Relaxed structures from a DFT study of interstitial Si near the interface of SiO2 on Si3N4

They can include metastable forms and reference structures, such as a clean host or a free molecule. Learned potentials proposed many of the starting structures, and made any amorphous part.

A periodic cell (H11N81O75Si98, charge -1, net moment 1 μB), relaxed in r2SCAN:
265
Lattice="11.3 0 0 0 11.3 0 0.0291 0.0511 25.4063" pbc="T T T"
O 6.255 10.087 0.134
Si 6.833 8.569 0.203
O 8.956 5.834 0.303
N 1.773 6.414 0.288
Si 3.183 9.681 0.31
N 10.688 7.795 0.396
O 10.461 10.508 0.367
Si 9.596 2.126 0.695
O 4.979 5.841 0.726
N 4.147 8.295 0.774
O 11.042 2.836 0.915
N 1.64 9.231 0.875
Si 6.088 4.691 1.018
Si 1.12 1.922 1.058
N 3.739 11.076 1.128
N 8.255 2.974 1.253
Si 3.443 3.738 1.293
Si 5.47 10.833 1.304
Si 9.979 6.519 1.352
N 6.238 0.949 1.645
O 2.532 2.445 1.649
N 5.055 3.414 1.682
N 6.583 7.885 1.769
N 9.241 0.775 1.898
N 11.183 5.413 1.924
Si 1.499 6.048 1.9
Si 10.605 11.034 1.932
Si 7.742 1.501 2.102
N 0.648 0.806 2.246
N 2.682 4.878 2.289
N 7.079 5.17 2.349
Si 4.988 8.325 2.338
Si 1.31 9.133 2.592
Si 5.49 2.086 2.737
Si 8.011 3.798 2.754
N 9.084 6.976 2.812
N 5.175 9.954 2.806
Si 7.337 6.808 2.855
N 10.977 9.68 2.909
Si 3.733 10.936 2.94
N 1.502 7.468 2.976
H 10.273 8.949 2.954
N 7.052 2.482 3.42
Si 10.96 4.563 3.421
H 3.522 6.849 3.387
N 4.342 7.382 3.616
N 2.357 10.11 3.597
N 4.297 1.187 3.664
N 0.848 3.354 3.706
N 9.468 3.771 3.665
Si 2.351 4.168 3.816
Si 0.694 1.626 3.876
H 9.681 1.346 4.083
N 11.147 6.019 4.501
Si 9.616 6.662 4.453
N 6.725 7.126 4.468
N 10.524 1.123 4.586
Si 1.355 6.878 4.623
N 2.38 5.59 4.693
N 1.954 1.092 4.949
N 3.419 3.469 4.944
Si 3.529 1.822 5.142
Si 5.154 7.079 5.098
N 8.525 5.441 5.21
Si 1.915 10.671 5.232
H 7.393 2.305 5.431
Si 9.08 3.857 5.391
N 9.028 7.847 5.523
Si 7.703 6.741 5.816
Si 3.279 4.923 5.933
Si 10.437 0.191 5.993
N 4.845 5.576 6.005
N 1.96 7.737 6.003
N 0.452 10.304 6.021
N 8.119 2.631 6.069
N 3.162 10.22 6.329
N 10.399 4.128 6.389
N 5.01 8.213 6.442
N 9.029 10.626 6.403
H 5.652 10.761 6.481
N 4.25 1.605 6.716
H 10.517 6.272 6.682
Si 3.354 8.554 6.737
Si 8.987 8.939 6.765
Si 4.381 11.207 7.053
N 2.293 5.184 7.336
N 6.967 6.586 7.334
Si 5.784 5.285 7.446
N 10.789 0.871 7.468
Si 1.788 6.844 7.539
N 7.438 9.263 7.544
Si 7.626 2.59 7.727
N 6.14 3.591 7.725
Si 6.215 8.157 7.775
Si 0.562 10.703 7.758
Si 8.086 10.854 7.862
Si 10.837 6.861 7.975
Si 4.7 2.645 8.148
Si 10.348 4.076 8.069
N 9.978 8.327 8.061
N 7.093 0.955 8.167
N 1.781 0.485 8.326
N 3.08 7.712 8.252
N 0.554 3.284 8.371
Si 0.51 1.618 8.547
N 9.044 3.074 8.67
Si 1.951 4.191 8.678
N 4.88 5.634 8.839
N 4.385 11.016 8.757
N 3.282 3.214 8.935
N 10.488 5.543 9.024
Si 10.464 9.53 9.215
Si 5.803 0.519 9.343
N 9.07 10.579 9.31
Si 4.217 7.106 9.413
N 5.55 8.236 9.415
H 5.28 5.133 9.627
Si 2.786 11.152 9.576
N 5.154 2.002 9.778
N 2.256 9.684 10.027
N 11.101 1.411 10.107
Si 9.67 2.505 10.199
N 1.621 4.968 10.205
N 6.59 10.742 10.348
Si 3.608 2.446 10.487
Si 11.197 5.207 10.584
Si 8.251 11.206 10.647
N 10.979 8.797 10.701
N 2.498 1.173 10.838
Si 5.9 9.221 10.804
H 8.847 7.235 10.908
N 8.498 1.602 11.005
N 3.832 6.578 11.019
N 10.231 3.888 11.073
Si 1.297 9.287 11.275
Si 0.731 0.926 11.438
Si 2.877 5.14 11.374
Si 10.022 7.692 11.656
N 3.683 3.635 11.754
N 11.111 6.356 11.89
O 7.08 8.791 11.891
N 4.546 9.218 11.936
H 10.432 3.621 12.029
Si 3.757 7.726 12.297
N 0.909 10.689 12.253
N 8.748 10.801 12.265
N 2.023 8.093 12.392
Si 9.091 1.169 12.572
N 10.777 1.611 12.696
O 2.174 5.492 12.807
O 5.678 4.802 12.93
Si 1.122 6.725 12.941
Si 7.441 9.989 12.973
N 6.098 11.122 13.052
N 9.659 8.299 13.24
Si 4.561 3.639 13.269
Si 4.624 10.284 13.315
H 10.15 9.175 13.397
O 3.251 11.12 13.528
O 5.415 2.314 13.607
O 8.048 1.679 13.731
N 4.666 7.099 13.747
Si 1.68 10.736 13.764
Si 6.058 6.048 13.885
O 7.512 6.825 13.853
Si 6.5 1.199 13.98
Si 0.155 1.896 14.197
O 1.25 3.083 14.188
O 0.816 6.927 14.537
Si 8.485 8.016 14.456
O 3.638 3.827 14.65
N 7.601 9.493 14.63
O 0.944 0.563 14.653
O 1.497 9.457 14.709
N 4.866 9.586 14.91
Si 4.52 7.957 15.24
O 10.325 2.266 15.273
O 6.254 5.239 15.297
Si 2.288 3.32 15.422
O 6.386 0.574 15.495
Si 1.526 8.052 15.47
Si 6.312 10.222 15.615
O 3.052 7.666 15.836
O 9.19 7.781 15.899
O 2.467 1.893 16.244
O 5.618 7.437 16.352
O 1.532 4.36 16.474
Si 6.353 6.021 16.698
O 10.501 5.766 16.817
Si 10.281 2.013 16.856
O 0.821 8.242 16.91
O 8.782 1.547 17.166
Si 9.335 6.821 17.187
O 6.221 9.97 17.233
O 0.12 0.964 17.287
O 7.842 6.175 17.325
Si 1.729 0.898 17.354
Si 0.224 4.672 17.422
O 2.001 10.573 17.487
O 10.613 3.362 17.653
O 5.519 5.131 17.722
Si 1.232 9.264 18.108
O 4.717 2.782 18.343
Si 7.995 1.78 18.546
O 7.312 3.251 18.593
O 9.714 7.532 18.613
Si 5.862 10.762 18.601
O 4.403 0.15 18.735
O 6.848 0.707 18.728
O 2.293 1.572 18.723
Si 5.829 3.906 18.708
O 11.116 9.739 18.754
O 0.62 5.156 18.903
Si 3.861 1.636 19.106
O 2.084 8.398 19.218
Si 10.001 8.849 19.527
O 9.077 1.462 19.698
O 8.572 9.564 19.758
O 6.043 9.817 19.916
O 5.725 4.594 20.16
O 3.805 6.522 20.187
Si 0.746 4.959 20.5
Si 2.494 7.451 20.488
O 3.952 2.097 20.653
O 1.842 3.783 20.7
Si 7.377 9.809 20.84
O 1.313 6.421 20.974
O 10.607 8.716 21.043
Si 4.812 5.576 21.059
Si 8.97 0.951 21.228
O 10.659 4.502 21.271
Si 3.128 3.203 21.494
O 7.667 11.289 21.489
O 10.243 11.332 21.601
O 2.897 8.429 21.729
O 5.761 6.519 21.935
O 8.941 2.37 22.011
O 3.981 4.505 21.96
O 7.279 8.667 21.988
Si 10.841 9.928 22.129
O 1.12 10.239 22.349
Si 10.042 3.495 22.431
O 2.645 2.394 22.785
Si 6.791 7.357 22.841
O 11.269 2.598 22.962
Si 2.185 9.184 22.961
O 8.053 6.406 23.226
O 10.13 9.445 23.494
Si 1.386 2.853 23.663
O 9.329 4.266 23.665
O 1.419 4.539 23.712
O 1.26 8.13 23.781
O 3.651 6.473 23.956
O 3.204 9.814 24.063
N 6.078 7.736 24.349
Si 8.294 5.281 24.384
Si 2.513 5.432 24.536
H 9.507 1.651 24.742
O 1.474 1.795 24.892
O 6.887 4.657 24.952
O 3.319 4.159 25.149
Si 4.673 7.1 25.091
Si 9.932 9.208 25.078
O 8.403 8.831 25.295
Si 1.052 7.945 25.372

A periodic cell (H11N81O75Si98, charge +4), relaxed in HSE06:
265
Lattice="11.3 0 0 0 11.3 0 0.0291 0.0511 25.4063" pbc="T T T"
O 6.109 10.21 0.094
Si 6.793 8.711 0.199
O 9.101 5.738 0.334
Si 3.115 9.665 0.287
O 10.473 10.613 0.253
N 1.654 6.416 0.383
N 10.631 7.897 0.359
Si 9.576 2.303 0.724
N 4.131 8.377 0.811
O 4.97 5.975 0.85
N 1.595 9.246 0.88
Si 2.067 1.221 1.028
Si 6.12 4.863 1.121
N 3.475 11.251 1.121
O 10.849 3.199 1.198
N 8.207 3.091 1.343
Si 9.947 6.667 1.306
Si 5.398 11.014 1.252
Si 3.527 3.83 1.375
N 6.201 1.084 1.671
O 2.845 2.41 1.766
N 5.13 3.588 1.837
N 6.612 8.051 1.814
Si 10.638 11.117 1.791
N 9.275 0.904 1.854
Si 1.531 6.17 2.029
N 0.785 0.795 2.113
Si 7.743 1.597 2.114
N 2.612 4.894 2.323
N 11.132 5.661 2.315
Si 5.003 8.424 2.332
N 7.088 5.354 2.479
Si 10.955 3.958 2.608
Si 1.258 9.214 2.582
N 5.086 10.094 2.686
Si 5.507 2.203 2.819
Si 7.961 3.939 2.833
N 9.131 7.112 2.774
N 10.943 9.791 2.827
Si 7.399 7.021 2.948
H 10.231 9.091 3.002
Si 3.715 11.017 3.031
N 1.507 7.577 3.062
N 7.098 2.543 3.499
H 3.718 6.876 3.512
N 0.839 3.268 3.598
N 2.351 10.151 3.586
N 4.33 1.236 3.734
Si 0.745 1.557 3.74
N 9.562 4.117 3.664
N 4.474 7.519 3.696
H 9.706 1.352 3.76
Si 2.243 4.188 3.826
Si 9.901 6.065 3.913
N 10.483 1.203 4.385
N 6.932 7.503 4.605
N 2.232 5.607 4.703
Si 1.41 7.047 4.701
N 1.937 1.113 4.914
N 3.357 3.524 4.943
N 8.555 5.663 5.025
Si 3.483 1.873 5.146
N 11.099 6.59 5.061
H 7.621 2.573 5.189
Si 5.323 7.285 5.173
Si 1.876 10.692 5.178
Si 9.127 4.191 5.561
Si 10.28 0.276 5.767
Si 3.313 5.013 5.841
N 0.319 10.365 5.76
N 4.851 5.724 5.935
Si 7.894 6.914 5.916
N 8.182 2.866 6.01
N 2.175 7.743 6.058
N 3.089 10.215 6.299
N 8.902 10.706 6.332
H 5.544 10.772 6.45
N 9.283 7.661 6.59
N 5.133 8.348 6.567
N 4.108 1.609 6.733
Si 10.562 6.553 6.724
Si 3.465 8.609 6.818
N 10.053 4.851 6.908
Si 4.274 11.216 7.017
H 0.609 3.386 7.105
N 10.761 0.972 7.244
Si 9.212 9.198 7.193
N 2.351 5.174 7.314
N 6.967 6.578 7.332
Si 5.744 5.339 7.382
Si 0.319 10.712 7.441
Si 1.957 6.834 7.527
Si 7.426 2.6 7.552
N 6.007 3.608 7.605
Si 7.91 11.038 7.776
N 6.744 1 7.909
Si 6.34 8.176 7.881
N 7.599 9.325 7.874
Si 4.627 2.616 8.12
N 0.528 3.302 8.122
N 0.345 7.01 8.082
N 10.659 9.501 8.145
N 1.587 0.261 8.214
N 3.162 7.709 8.33
Si 0.487 1.537 8.434
Si 10.12 3.988 8.356
N 8.881 2.857 8.543
Si 2.003 4.216 8.654
N 4.192 10.881 8.726
N 4.862 5.569 8.816
N 3.179 3.113 8.933
N 8.838 0.043 9.19
Si 0.25 8.505 9.163
Si 5.629 0.43 9.267
Si 4.304 7.039 9.461
N 5.617 8.159 9.472
Si 2.569 10.947 9.466
H 5.294 5.024 9.555
Si 9.364 1.605 9.653
N 5.042 1.918 9.713
N 1.676 9.457 9.802
N 10.19 4.817 9.856
N 11.085 1.486 9.985
N 1.674 4.904 10.219
H 9.278 4.894 10.295
N 6.455 10.709 10.295
Si 3.517 2.291 10.466
N 2.376 0.962 10.704
Si 8.024 11.275 10.702
Si 0.163 5.27 10.816
N 11.037 8.26 10.778
Si 5.886 9.17 10.849
N 8.425 1.676 11.046
N 3.886 6.491 11.043
H 8.818 6.819 11.161
Si 0.623 0.834 11.392
Si 3.011 5.036 11.42
Si 1.181 9.074 11.41
N 3.647 3.461 11.74
Si 9.98 7.395 11.848
O 7.099 8.779 11.877
N 4.492 9.159 11.904
N 11.124 6.06 12.226
N 0.879 10.558 12.192
N 8.72 10.799 12.209
Si 3.805 7.634 12.351
N 2.045 7.941 12.408
Si 9.09 1.199 12.541
N 10.811 1.589 12.595
O 2.276 5.375 12.826
O 5.557 4.75 12.941
Si 7.468 9.949 13
N 6.11 11.066 13.021
Si 1.235 6.581 13.123
Si 4.529 3.521 13.315
N 9.616 8.2 13.288
Si 4.636 10.237 13.319
O 3.238 11.052 13.427
H 10.186 9.016 13.477
O 5.421 2.228 13.577
O 8.052 1.643 13.711
Si 1.688 10.664 13.739
N 4.653 7.054 13.778
Si 6.018 5.959 13.932
O 7.459 6.761 13.85
Si 6.519 1.14 13.976
Si 0.147 1.852 14.157
O 1.202 3.059 14.225
O 0.949 0.512 14.545
Si 8.419 7.936 14.519
N 7.599 9.447 14.64
O 3.603 3.699 14.655
O 0.952 6.844 14.67
O 1.527 9.372 14.658
N 4.883 9.552 14.887
O 10.263 2.087 15.193
O 6.225 5.144 15.317
Si 4.562 7.933 15.279
O 6.401 0.526 15.475
Si 2.252 3.244 15.475
Si 1.597 8.047 15.57
Si 6.311 10.192 15.647
O 3.119 7.687 15.93
O 9.149 7.702 15.923
O 2.418 1.812 16.256
O 5.713 7.391 16.302
O 1.553 4.318 16.502
Si 6.367 5.943 16.72
Si 10.24 1.937 16.804
O 10.554 5.768 16.852
O 0.839 8.256 16.95
O 8.747 1.505 17.157
Si 9.332 6.748 17.223
O 6.155 9.952 17.243
O 0.094 0.919 17.265
O 7.862 6.056 17.319
Si 1.696 0.869 17.42
Si 0.223 4.614 17.434
O 10.576 3.326 17.511
O 1.989 10.556 17.551
O 5.484 5.125 17.751
Si 1.227 9.254 18.18
O 4.657 2.799 18.431
Si 7.96 1.772 18.534
O 7.264 3.231 18.559
O 9.674 7.492 18.629
Si 5.823 10.758 18.623
O 6.836 0.676 18.719
Si 5.801 3.899 18.744
O 4.374 0.156 18.763
O 2.256 1.574 18.764
O 11.092 9.7 18.783
O 0.59 4.999 18.946
Si 3.822 1.626 19.169
O 2.088 8.373 19.259
Si 9.967 8.808 19.532
O 9.031 1.509 19.707
O 8.546 9.523 19.776
O 6.015 9.81 19.93
O 5.757 4.596 20.197
O 3.839 6.508 20.252
Si 0.753 4.898 20.541
Si 2.506 7.409 20.506
O 3.913 2.036 20.733
O 1.84 3.736 20.815
Si 7.352 9.808 20.84
O 1.323 6.372 20.964
O 10.591 8.67 21.042
Si 4.838 5.549 21.109
Si 8.963 0.939 21.209
O 10.688 4.455 21.361
O 7.671 11.276 21.494
O 10.25 11.317 21.531
Si 3.145 3.173 21.572
O 2.893 8.394 21.76
O 4.007 4.477 22.012
O 7.236 8.682 22.012
O 8.994 2.307 22.076
O 5.771 6.463 22.051
Si 10.82 9.917 22.066
O 1.092 10.222 22.351
Si 10.054 3.455 22.489
O 2.676 2.41 22.912
Si 6.787 7.386 22.866
Si 2.16 9.178 22.935
O 11.264 2.603 23.163
O 8.078 6.507 23.34
O 10.085 9.453 23.438
O 9.254 4.243 23.677
Si 1.414 2.853 23.774
O 1.268 8.121 23.8
O 1.419 4.525 23.876
O 3.603 6.525 24.078
O 3.151 9.85 24.076
Si 8.312 5.314 24.403
N 6.066 7.812 24.392
Si 2.5 5.45 24.641
H 9.692 1.88 24.765
O 1.539 1.809 25.046
Si 9.888 9.313 25.004
O 6.9 4.803 25.072
Si 4.679 7.163 25.124
O 3.388 4.224 25.243
Si 0.997 7.959 25.359
O 8.358 9.047 25.354

A periodic cell (H11N81O75Si98, charge +3, net moment 1 μB), relaxed in HSE06:
265
Lattice="11.3 0 0 0 11.3 0 0.0291 0.0511 25.4063" pbc="T T T"
O 6.084 10.193 0.083
Si 6.764 8.694 0.2
O 9.051 5.721 0.282
N 10.605 7.873 0.326
Si 3.085 9.653 0.292
O 10.449 10.589 0.257
N 1.656 6.425 0.396
Si 9.549 2.257 0.688
O 4.931 5.966 0.841
N 4.102 8.37 0.818
N 1.564 9.236 0.881
Si 2.032 1.206 1.023
O 10.834 3.145 1.145
Si 6.07 4.841 1.089
N 3.448 11.242 1.11
Si 5.364 10.997 1.236
N 8.173 3.054 1.279
Si 9.914 6.633 1.252
Si 3.475 3.823 1.396
N 6.165 1.071 1.634
N 9.247 0.879 1.84
O 2.797 2.398 1.76
N 5.086 3.572 1.817
N 6.572 8.036 1.811
Si 10.613 11.096 1.8
Si 1.5 6.167 2.043
N 0.759 0.776 2.115
Si 7.712 1.57 2.077
N 11.1 5.621 2.223
Si 4.971 8.416 2.348
N 2.577 4.888 2.361
N 7.053 5.322 2.431
Si 10.952 3.922 2.545
Si 1.24 9.196 2.591
N 9.08 7.063 2.708
N 5.064 10.093 2.679
Si 5.481 2.189 2.789
Si 7.929 3.906 2.767
N 10.92 9.765 2.825
Si 7.358 6.984 2.924
H 10.212 9.066 3.017
Si 3.696 11.022 3.026
N 1.492 7.567 3.085
N 7.073 2.524 3.45
H 3.678 6.889 3.546
N 0.813 3.258 3.585
N 9.533 4.063 3.572
N 2.343 10.14 3.57
N 4.307 1.248 3.716
N 4.454 7.512 3.719
H 9.681 1.381 3.842
Si 0.733 1.539 3.752
Si 9.826 5.976 3.812
Si 2.203 4.202 3.882
N 10.483 1.156 4.406
N 6.924 7.443 4.592
N 2.225 5.634 4.747
Si 1.351 7.041 4.746
N 1.94 1.09 4.91
N 11.04 6.492 4.874
N 3.278 3.521 5.023
N 8.517 5.569 4.978
Si 3.477 1.867 5.162
H 7.565 2.467 5.171
Si 5.318 7.245 5.194
Si 1.901 10.666 5.179
Si 9.099 4.074 5.479
N 0.351 10.324 5.743
Si 10.307 0.204 5.786
Si 3.255 5.032 5.926
Si 7.901 6.84 5.895
N 8.174 2.746 5.955
N 4.826 5.687 5.96
N 1.976 7.747 6.2
N 3.123 10.166 6.275
N 8.964 10.588 6.354
H 5.586 10.711 6.444
Si 10.563 6.352 6.511
N 9.329 7.543 6.552
N 5.123 8.303 6.576
N 4.165 1.559 6.704
N 10.081 4.671 6.77
Si 3.428 8.546 6.844
Si 4.317 11.162 7.006
H 0.69 3.297 7.067
Si 9.297 9.069 7.215
N 10.785 0.88 7.268
N 6.975 6.528 7.309
N 2.291 5.21 7.383
Si 5.756 5.291 7.39
Si 0.384 10.638 7.438
Si 7.474 2.529 7.536
N 6.061 3.563 7.586
Si 1.819 6.846 7.741
Si 7.978 10.94 7.796
N 6.812 0.925 7.906
Si 6.36 8.12 7.89
N 7.668 9.222 7.892
Si 4.688 2.571 8.097
N 0.585 3.227 8.081
N 10.806 9.344 8.113
N 1.643 0.225 8.195
Si 10.16 3.934 8.302
N 3.183 7.71 8.344
Si 0.526 1.486 8.428
N 8.932 2.782 8.506
Si 2.039 4.155 8.676
N 4.24 10.883 8.724
N 4.889 5.55 8.824
N 3.259 3.086 8.884
N 0.635 6.989 9.029
N 8.909 11.26 9.205
Si 5.686 0.409 9.266
Si 0.321 8.65 9.428
Si 4.311 7.025 9.468
N 5.645 8.133 9.487
Si 2.63 10.998 9.491
Si 9.413 1.55 9.636
H 5.306 5.006 9.573
N 5.118 1.908 9.707
N 10.257 4.889 9.681
N 1.761 9.574 9.937
N 11.127 1.45 9.982
N 1.715 4.809 10.205
H 9.493 4.746 10.329
Si 0.294 5.781 10.289
N 6.503 10.681 10.297
Si 3.59 2.325 10.451
N 2.431 1.034 10.684
Si 8.077 11.232 10.713
Si 5.915 9.155 10.862
N 8.461 1.639 11.02
N 3.872 6.496 11.046
N 10.973 8.718 10.989
H 8.868 7.082 11.056
Si 0.681 0.922 11.417
Si 2.964 5.028 11.403
Si 1.242 9.251 11.553
N 3.69 3.485 11.737
Si 10.012 7.572 11.836
N 11.211 6.277 11.896
O 7.118 8.778 11.911
N 4.52 9.179 11.917
N 8.744 10.803 12.246
Si 3.816 7.647 12.346
N 0.995 10.738 12.301
N 2.095 8.033 12.446
Si 9.11 1.212 12.538
N 10.819 1.641 12.612
O 2.259 5.426 12.811
O 5.61 4.744 12.95
Si 1.202 6.64 12.992
Si 7.49 9.952 13.026
N 6.134 11.07 13.037
Si 4.552 3.537 13.305
Si 4.657 10.25 13.332
N 9.626 8.185 13.371
O 3.308 11.133 13.524
O 5.429 2.235 13.596
H 10.225 8.962 13.627
O 8.061 1.664 13.702
N 4.682 7.055 13.767
Si 1.748 10.786 13.839
Si 6.031 5.96 13.938
O 7.469 6.757 13.895
Si 6.533 1.151 13.981
Si 0.143 1.919 14.171
O 1.208 3.115 14.238
O 0.862 6.912 14.549
O 0.958 0.604 14.643
Si 8.414 7.936 14.558
O 3.618 3.724 14.651
O 1.533 9.454 14.693
N 7.597 9.45 14.669
N 4.883 9.545 14.899
O 10.258 2.166 15.208
O 6.21 5.148 15.335
Si 4.547 7.922 15.263
O 6.41 0.532 15.484
Si 2.265 3.29 15.476
Si 1.56 8.054 15.49
Si 6.306 10.195 15.649
O 3.076 7.655 15.847
O 9.106 7.731 15.992
O 2.424 1.872 16.296
O 5.662 7.387 16.335
O 1.555 4.365 16.506
Si 6.334 5.946 16.733
Si 10.235 1.976 16.81
O 10.523 5.771 16.854
O 0.832 8.246 16.901
O 8.735 1.547 17.151
O 6.146 9.955 17.249
O 0.075 0.942 17.274
Si 9.299 6.74 17.251
Si 1.678 0.89 17.414
Si 0.222 4.642 17.431
O 7.827 6.05 17.352
O 10.591 3.343 17.55
O 1.961 10.569 17.534
O 5.453 5.118 17.763
Si 1.204 9.248 18.13
O 4.641 2.791 18.447
Si 7.946 1.779 18.528
O 7.245 3.235 18.585
Si 5.812 10.76 18.621
O 6.825 0.68 18.715
O 9.658 7.456 18.671
O 11.066 9.677 18.745
O 4.362 0.152 18.779
O 2.235 1.558 18.783
Si 5.779 3.898 18.754
O 0.591 5.042 18.943
Si 3.8 1.619 19.179
O 2.054 8.371 19.233
Si 9.96 8.794 19.531
O 9.025 1.495 19.691
O 8.541 9.512 19.786
O 6.007 9.812 19.929
O 5.728 4.599 20.206
O 3.798 6.509 20.231
Si 0.733 4.912 20.535
Si 2.472 7.418 20.486
O 3.888 2.038 20.743
O 1.812 3.742 20.809
Si 7.341 9.803 20.838
O 1.298 6.383 20.975
O 10.601 8.677 21.037
Si 4.796 5.558 21.098
Si 8.954 0.931 21.192
O 10.665 4.458 21.346
O 7.663 11.272 21.491
O 10.245 11.317 21.522
Si 3.114 3.18 21.571
O 2.864 8.405 21.74
O 3.97 4.489 22.008
O 5.714 6.491 22.033
O 7.21 8.686 22.016
O 8.979 2.3 22.053
Si 10.808 9.92 22.067
O 1.074 10.228 22.373
Si 10.031 3.453 22.469
O 2.65 2.423 22.915
Si 6.745 7.388 22.858
Si 2.141 9.17 22.935
O 11.24 2.608 23.154
O 8.025 6.483 23.302
O 10.053 9.457 23.429
O 9.207 4.227 23.644
Si 1.385 2.854 23.779
O 1.251 8.109 23.796
O 1.385 4.528 23.886
O 3.577 6.517 24.071
O 3.134 9.832 24.079
Si 8.255 5.291 24.366
N 6.035 7.8 24.39
Si 2.471 5.451 24.649
H 9.66 1.828 24.73
O 1.51 1.79 25.034
O 6.841 4.78 25.032
Si 9.861 9.298 24.996
Si 4.644 7.159 25.125
O 3.341 4.221 25.263
O 8.331 9.024 25.346
Si 0.977 7.951 25.357
